Relaxed structures: R-3m LiCoO2(0001) on Fm-3m HoN(100)

10 cells of LiCoO2(0001) on 6 of HoN(100), with [1-540] along [01-3]; the film is strained by +3.7% and −0.2% in the plane and −1.1% along its normal. The learned potential PET-MAD placed the film on the substrate, for up to three pairs of terminations. DFT then relaxed up to 6 Å on each side of the interface, with the rest of the substrate held and the rest of the film rigid, and the same atoms of each slab alone.

The interface (40 Co, 60 Ho, 40 Li, 60 N and 80 O atoms), relaxed in r2SCAN+rVV10:
280
Lattice="3.4255 6.8509 0 -6.8509 6.8509 0 0 0 56" pbc="T T F"
N -0.004 3.423 7.431
Ho -1.713 5.136 7.389
Ho 1.713 5.136 7.389
N -3.43 6.848 7.431
N -0.004 6.848 7.431
N 3.421 6.848 7.431
Ho -5.138 8.562 7.389
Ho -1.713 8.562 7.389
Ho 1.712 8.562 7.389
N -3.43 10.274 7.431
N -0.004 10.274 7.431
Ho -1.713 11.987 7.389
Ho -3.423 3.425 9.784
Ho 0.002 3.425 9.784
N -1.717 5.138 9.765
N 1.709 5.138 9.765
Ho -6.849 6.851 9.784
Ho -3.423 6.851 9.784
Ho 0.002 6.851 9.784
N -5.142 8.563 9.765
N -1.717 8.563 9.765
N 1.709 8.563 9.765
Ho -3.423 10.276 9.784
N -1.717 11.989 9.765
N 0 0 12.253
Ho -1.713 1.713 12.253
N -3.425 3.425 12.253
N 0 3.425 12.253
Ho -5.138 5.138 12.253
Ho -1.713 5.138 12.253
Ho 1.713 5.138 12.253
N -3.425 6.851 12.253
N 0 6.851 12.253
Ho -5.138 8.564 12.253
Ho -1.713 8.564 12.253
N -3.425 10.276 12.253
Ho 0 0 14.675
N -1.713 1.713 14.675
Ho -3.425 3.425 14.675
Ho 0 3.425 14.675
N -5.138 5.138 14.675
N -1.713 5.138 14.675
N 1.713 5.138 14.675
Ho -3.425 6.851 14.675
Ho 0 6.851 14.675
N -5.138 8.564 14.675
N -1.713 8.564 14.675
Ho -3.425 10.276 14.675
N 0 0 17.097
Ho -1.713 1.713 17.097
N -3.425 3.425 17.097
N 0 3.425 17.097
Ho -5.138 5.138 17.097
Ho -1.713 5.138 17.097
Ho 1.713 5.138 17.097
N -3.425 6.851 17.097
N 0 6.851 17.097
Ho -5.138 8.564 17.097
Ho -1.713 8.564 17.097
N -3.425 10.276 17.097
Ho 0 0 19.519
N -1.713 1.713 19.519
Ho -3.425 3.425 19.519
Ho 0 3.425 19.519
N -5.138 5.138 19.519
N -1.713 5.138 19.519
N 1.713 5.138 19.519
Ho -3.425 6.851 19.519
Ho 0 6.851 19.519
N -5.138 8.564 19.519
N -1.713 8.564 19.519
Ho -3.425 10.276 19.519
N 0 0 21.941
Ho -1.713 1.713 21.941
N -3.425 3.425 21.941
N 0 3.425 21.941
Ho -5.138 5.138 21.941
Ho -1.713 5.138 21.941
Ho 1.713 5.138 21.941
N -3.425 6.851 21.941
N 0 6.851 21.941
Ho -5.138 8.564 21.941
Ho -1.713 8.564 21.941
N -3.425 10.276 21.941
Ho 0 0 24.363
N -1.713 1.713 24.363
Ho -3.425 3.425 24.363
Ho 0 3.425 24.363
N -5.138 5.138 24.363
N -1.713 5.138 24.363
N 1.713 5.138 24.363
Ho -3.425 6.851 24.363
Ho 0 6.851 24.363
N -5.138 8.564 24.363
N -1.713 8.564 24.363
Ho -3.425 10.276 24.363
N 0.003 3.424 26.809
Ho -1.68 5.149 26.789
Ho 1.692 5.161 26.768
N -6.847 6.85 26.808
N -3.416 6.848 26.809
N -0.006 6.854 26.792
Ho -1.697 8.546 26.785
Ho 1.707 8.543 26.797
Ho -5.148 8.569 26.779
N -3.433 10.287 26.809
N 0 10.264 26.808
Ho -1.723 11.987 26.77
N 1.692 5.162 29.035
N -1.704 1.715 29.117
N -5.131 5.145 29.097
N -1.718 5.127 29.114
Ho -3.399 6.856 29.105
N -5.142 8.561 29.101
N -1.738 8.589 29.093
Ho -0.005 10.244 29.097
Ho -3.485 10.334 29.143
Ho 0.048 3.448 29.168
Ho 3.402 6.808 29.176
Ho 0.045 6.808 29.375
Li -2.002 8.861 30.934
Li -1.485 1.892 31.028
Li -1.9 4.898 31.028
Li -4.92 5.265 31.023
Li -5.263 8.354 31.021
O 0.259 2.459 31.902
O -2.464 3.163 31.943
O -3.172 5.867 31.948
O -5.87 6.592 31.906
O -0.384 5.212 31.977
O 1.633 7.228 31.971
O -3.737 8.621 32.005
O -1.774 10.586 32.011
O -4.479 11.329 31.995
O -1.063 7.906 32.081
Co -0.184 0.849 32.941
Co 1.208 5.641 32.923
Co -0.848 3.61 32.954
Co -3.61 4.265 32.985
Co -1.538 6.339 32.994
Co -4.275 7.025 32.972
Co 0.505 8.382 32.991
Co -4.951 9.791 32.955
Co -2.943 11.8 32.958
Co -2.22 9.063 33.084
O 0.733 4.061 33.946
O 2.789 6.122 33.942
O -5.443 8.168 33.947
O -1.308 2.007 33.951
O -2.01 4.735 33.965
O -4.754 5.436 33.961
O 0.052 6.795 33.982
O -2.711 7.461 34.023
O -0.618 9.549 34.027
O -3.402 10.248 33.997
Li 0.287 2.441 35.244
Li -5.88 6.563 35.243
Li -2.443 3.132 35.267
Li -0.389 5.186 35.259
Li -3.142 5.871 35.267
Li 1.663 7.237 35.254
Li -1.07 7.916 35.295
Li -3.847 8.599 35.281
Li -1.757 10.69 35.285
Li -4.516 11.36 35.267
O -0.153 0.833 36.555
O -0.838 3.573 36.555
O -3.578 4.258 36.555
O 1.217 5.628 36.555
O -1.523 6.314 36.555
O -4.263 6.999 36.555
O 0.532 8.369 36.555
O -2.208 9.054 36.555
O -4.948 9.739 36.555
O -2.893 11.794 36.555
Co -1.306 1.986 37.556
Co 0.75 4.041 37.556
Co -1.991 4.726 37.556
Co -4.731 5.412 37.556
Co 2.805 6.097 37.556
Co 0.065 6.782 37.556
Co -2.676 7.467 37.556
Co -5.416 8.152 37.556
Co -0.621 9.522 37.556
Co -3.361 10.207 37.556
O 0.282 2.453 38.557
O -2.459 3.139 38.557
O -0.403 5.194 38.557
O -3.144 5.879 38.557
O -5.884 6.564 38.557
O 1.652 7.249 38.557
O -1.089 7.934 38.557
O -3.829 8.619 38.557
O -1.774 10.675 38.557
O -4.514 11.36 38.557
Li -0.165 0.844 39.841
Li -0.85 3.584 39.841
Li -3.59 4.269 39.841
Li 1.205 5.64 39.841
Li -1.535 6.325 39.841
Li -4.275 7.01 39.841
Li 0.52 8.38 39.841
Li -2.22 9.065 39.841
Li -4.96 9.75 39.841
Li -2.905 11.806 39.841
O -1.294 1.975 41.125
O 0.761 4.03 41.125
O -1.98 4.715 41.125
O -4.72 5.4 41.125
O 2.816 6.085 41.125
O 0.076 6.77 41.125
O -2.665 7.455 41.125
O -5.405 8.14 41.125
O -0.61 9.511 41.125
O -3.35 10.196 41.125
Co 0.293 2.443 42.127
Co -2.447 3.128 42.127
Co -0.392 5.183 42.127
Co -3.133 5.868 42.127
Co -5.873 6.553 42.127
Co 1.663 7.238 42.127
Co -1.077 7.923 42.127
Co -3.818 8.609 42.127
Co -1.762 10.664 42.127
Co -4.503 11.349 42.127
O -0.175 0.855 43.128
O -0.86 3.595 43.128
O -3.6 4.28 43.128
O 1.195 5.651 43.128
O -1.545 6.336 43.128
O -4.286 7.021 43.128
O 0.51 8.391 43.128
O -2.23 9.076 43.128
O -4.971 9.761 43.128
O -2.915 11.816 43.128
Li -1.297 1.983 44.428
Li 0.758 4.032 44.438
Li -1.982 4.723 44.428
Li -4.723 5.403 44.438
Li 2.813 6.093 44.428
Li 0.073 6.773 44.438
Li -2.667 7.464 44.428
Li -5.408 8.143 44.438
Li -0.612 9.513 44.438
Li -3.352 10.204 44.428
O 0.334 2.425 45.724
O -2.444 3.099 45.74
O -0.351 5.165 45.724
O -3.129 5.84 45.74
O -5.832 6.535 45.724
O 1.666 7.21 45.74
O -1.037 7.905 45.724
O -3.814 8.58 45.74
O -1.722 10.646 45.724
O -4.499 11.32 45.74
Co -0.163 0.83 46.7
Co -0.848 3.57 46.7
Co -1.533 6.311 46.7
Co -2.218 9.051 46.7
Co -2.903 11.791 46.7
Co -3.567 4.26 46.757
Co 1.229 5.63 46.757
Co -4.252 7 46.757
Co 0.544 8.37 46.757
Co -4.937 9.74 46.757
O -1.284 1.993 47.689
O -1.969 4.733 47.689
O 2.826 6.104 47.689
O -2.654 7.474 47.689
O -3.339 10.214 47.689
O 0.723 4.025 47.753
O -4.758 5.395 47.753
O 0.038 6.765 47.753
O -5.443 8.136 47.753
O -0.647 9.506 47.753
Li 0.238 2.44 48.62
Li -0.447 5.181 48.62
Li -5.928 6.551 48.62
Li -1.133 7.921 48.62
Li -1.818 10.662 48.62

The strained slab of R-3m LiCoO2(0001) alone (40 Co, 40 Li and 80 O atoms), relaxed in r2SCAN+rVV10:
160
Lattice="3.4255 6.8509 0 -6.8509 6.8509 0 0 0 30.72" pbc="T T F"
Li 0.794 4.027 6.588
Li -4.687 5.397 6.588
Li 0.109 6.767 6.588
Li -5.372 8.137 6.588
Li -0.576 9.507 6.588
O 0.337 2.445 7.461
O -2.455 3.108 7.514
O -0.348 5.185 7.461
O -3.141 5.848 7.514
O -5.829 6.556 7.462
O 1.655 7.219 7.514
O -1.033 7.926 7.461
O -3.826 8.589 7.514
O -1.718 10.666 7.461
O -4.511 11.329 7.514
Co -0.172 0.839 8.463
Co -0.857 3.579 8.463
Co -3.573 4.27 8.507
Co 1.223 5.64 8.507
Co -1.542 6.319 8.463
Co -4.258 7.011 8.507
Co 0.538 8.381 8.507
Co -2.227 9.059 8.463
Co -4.943 9.751 8.507
Co -2.912 11.8 8.463
O -1.295 1.998 9.475
O 0.729 4.044 9.496
O -1.98 4.739 9.475
O -4.752 5.415 9.496
O 2.816 6.109 9.475
O 0.043 6.785 9.496
O -2.665 7.479 9.475
O -5.437 8.155 9.496
O -0.642 9.525 9.496
O -3.35 10.219 9.475
Li 0.303 2.439 10.772
Li -2.441 3.113 10.788
Li -0.381 5.179 10.772
Li -3.126 5.853 10.789
Li -5.862 6.549 10.772
Li 1.67 7.224 10.788
Li -1.068 7.919 10.772
Li -3.812 8.594 10.788
Li -1.752 10.659 10.772
Li -4.495 11.335 10.789
O -0.14 0.816 12.073
O -0.825 3.557 12.073
O -3.566 4.242 12.073
O 1.23 5.612 12.073
O -1.51 6.297 12.073
O -4.251 6.982 12.073
O 0.545 8.352 12.073
O -2.196 9.037 12.073
O -4.936 9.722 12.073
O -2.881 11.778 12.073
Co -1.293 1.969 13.075
Co 0.762 4.025 13.075
Co -1.978 4.71 13.075
Co -4.719 5.395 13.075
Co 2.817 6.08 13.075
Co 0.077 6.765 13.075
Co -2.663 7.45 13.075
Co -5.404 8.135 13.075
Co -0.608 9.505 13.075
Co -3.349 10.191 13.075
O 0.294 2.437 14.076
O -2.446 3.122 14.076
O -0.391 5.177 14.076
O -3.131 5.862 14.076
O -5.872 6.547 14.076
O 1.664 7.232 14.076
O -1.076 7.918 14.076
O -3.817 8.603 14.076
O -1.761 10.658 14.076
O -4.502 11.343 14.076
Li -0.152 0.828 15.36
Li -0.837 3.568 15.36
Li -3.578 4.253 15.36
Li 1.218 5.623 15.36
Li -1.522 6.308 15.36
Li -4.263 6.993 15.36
Li 0.533 8.364 15.36
Li -2.207 9.049 15.36
Li -4.948 9.734 15.36
Li -2.893 11.789 15.36
O -1.282 1.958 16.644
O 0.773 4.013 16.644
O -1.967 4.698 16.644
O -4.708 5.383 16.644
O 2.828 6.069 16.644
O 0.088 6.754 16.644
O -2.652 7.439 16.644
O -5.393 8.124 16.644
O -0.597 9.494 16.644
O -3.337 10.179 16.644
Co 0.305 2.426 17.645
Co -2.435 3.111 17.645
Co -0.38 5.167 17.645
Co -3.12 5.852 17.645
Co -5.86 6.537 17.645
Co 1.675 7.222 17.645
Co -1.065 7.907 17.645
Co -3.805 8.592 17.645
Co -1.75 10.647 17.645
Co -4.49 11.332 17.645
O -0.163 0.838 18.646
O -0.848 3.579 18.646
O -3.588 4.264 18.646
O 1.207 5.634 18.646
O -1.533 6.319 18.646
O -4.273 7.004 18.646
O 0.522 8.374 18.646
O -2.218 9.059 18.646
O -4.958 9.744 18.646
O -2.903 11.8 18.646
Li -1.285 1.966 19.946
Li -1.97 4.707 19.946
Li 2.826 6.077 19.946
Li -2.655 7.447 19.946
Li -3.34 10.187 19.946
Li 0.77 4.016 19.956
Li -4.71 5.386 19.956
Li 0.085 6.756 19.956
Li -5.395 8.127 19.956
Li -0.6 9.497 19.956
O 0.346 2.408 21.243
O -0.339 5.148 21.243
O -5.82 6.518 21.243
O -1.024 7.889 21.243
O -1.709 10.629 21.243
O -2.432 3.083 21.258
O -3.117 5.823 21.258
O 1.679 7.193 21.258
O -3.802 8.563 21.258
O -4.487 11.304 21.258
Co -0.15 0.814 22.219
Co -0.835 3.554 22.219
Co -1.521 6.294 22.219
Co -2.206 9.034 22.219
Co -2.891 11.775 22.219
Co -3.554 4.243 22.275
Co 1.242 5.613 22.275
Co -4.239 6.984 22.275
Co 0.557 8.354 22.275
Co -4.924 9.724 22.275
O -1.272 1.976 23.207
O -1.957 4.717 23.207
O 2.839 6.087 23.207
O -2.642 7.457 23.207
O -3.327 10.197 23.207
O 0.736 4.008 23.271
O -4.745 5.378 23.271
O 0.05 6.749 23.271
O -5.43 8.119 23.271
O -0.635 9.489 23.271
Li 0.25 2.424 24.139
Li -0.435 5.164 24.139
Li -5.916 6.534 24.139
Li -1.12 7.905 24.139
Li -1.805 10.645 24.139
